Relaxed structures: Fm-3m CaF2(110) on R3m BaTiO3(11-20)

1 cell of CaF2(110) on 1 of BaTiO3(11-20), with [1-10] along [1-10-1]; the film is strained by +4.5% and +4.2% in the plane and −3.8% along its normal. The learned potential PET-MAD placed the film on the substrate, for up to three pairs of terminations. DFT then relaxed up to 6 Å on each side of the interface, with the rest of the substrate held and the rest of the film rigid, and the same atoms of each slab alone.

The interface (7 Ba, 10 Ca, 20 F, 21 O and 7 Ti atoms), relaxed in r2SCAN+rVV10:
65
Lattice="4.0016 0 0 0.0153 5.6645 0 0 0 51.2" pbc="T T F"
O 1.975 4.232 6.628
Ba 3.998 5.642 7.66
O 3.96 2.667 7.803
Ti 2.004 3.031 7.883
O 1.957 1.244 9.144
O 1.97 4.158 9.294
Ti 2.058 0.079 10.602
O 3.941 5.612 10.605
Ba 4.006 2.823 10.658
O 1.961 1.338 12.023
O 1.969 4.17 12.058
O 3.941 2.771 13.454
Ti 2.047 2.886 13.454
Ba 4.014 5.661 13.454
O 1.969 4.17 14.85
O 1.961 1.338 14.885
Ti 2.039 0.054 16.281
Ba 4.007 2.829 16.281
O 3.949 5.604 16.281
O 1.961 1.338 17.677
O 1.969 4.17 17.712
O 3.941 2.771 19.108
Ti 2.047 2.886 19.108
Ba 4.014 5.661 19.108
O 1.968 4.165 20.475
O 1.959 1.348 20.601
Ba 0.013 2.806 21.865
O 3.923 5.606 21.947
Ti 2.079 0.056 21.997
O 1.972 4.101 23.211
O 1.927 1.167 23.523
Ti 2.057 2.913 24.526
O 3.922 2.658 24.652
Ba 3.98 5.59 25.344
O 1.938 4.022 25.953
F 3.924 1.675 27.709
Ca 1.937 3.224 28.036
F 3.94 4.471 28.008
Ca 3.924 0.353 29.705
F 1.926 1.741 29.756
F 1.938 4.663 29.812
F 3.928 1.795 31.594
Ca 1.93 3.191 31.629
F 3.936 4.575 31.611
Ca 3.924 0.354 33.456
F 1.927 1.744 33.456
F 1.935 4.629 33.455
F 3.928 1.797 35.302
Ca 1.931 3.186 35.302
F 3.936 4.576 35.302
Ca 3.924 0.354 37.148
F 1.927 1.744 37.149
F 1.935 4.629 37.148
F 3.928 1.797 38.995
Ca 1.931 3.186 38.995
F 3.936 4.576 38.995
Ca 3.924 0.354 40.808
F 1.929 1.747 40.851
F 1.938 4.626 40.851
F 3.928 1.805 42.664
F 3.935 4.57 42.665
Ca 1.929 3.187 42.787
Ca 3.926 0.355 44.365
F 1.93 1.651 44.543
F 1.939 4.723 44.549

The strained slab of Fm-3m CaF2(110) alone (10 Ca and 20 F atoms), relaxed in r2SCAN+rVV10:
30
Lattice="4.0016 0 0 0.0153 5.6645 0 0 0 30.24" pbc="T T F"
F 3.929 1.872 6.817
F 3.935 4.465 6.818
Ca 1.931 3.169 6.979
Ca 3.924 0.336 8.565
F 1.927 1.719 8.679
F 1.935 4.619 8.679
F 3.928 1.776 10.495
Ca 1.93 3.168 10.534
F 3.935 4.56 10.495
Ca 3.923 0.336 12.35
F 1.926 1.726 12.351
F 1.934 4.611 12.35
F 3.928 1.778 14.197
Ca 1.93 3.168 14.197
F 3.935 4.558 14.197
Ca 3.923 0.336 16.043
F 1.926 1.726 16.043
F 1.934 4.611 16.043
F 3.928 1.778 17.889
Ca 1.93 3.168 17.89
F 3.935 4.558 17.89
Ca 3.923 0.336 19.703
F 1.928 1.729 19.746
F 1.937 4.608 19.746
F 3.927 1.787 21.559
F 3.934 4.551 21.56
Ca 1.928 3.168 21.682
Ca 3.925 0.337 23.259
F 1.929 1.633 23.437
F 1.938 4.705 23.444
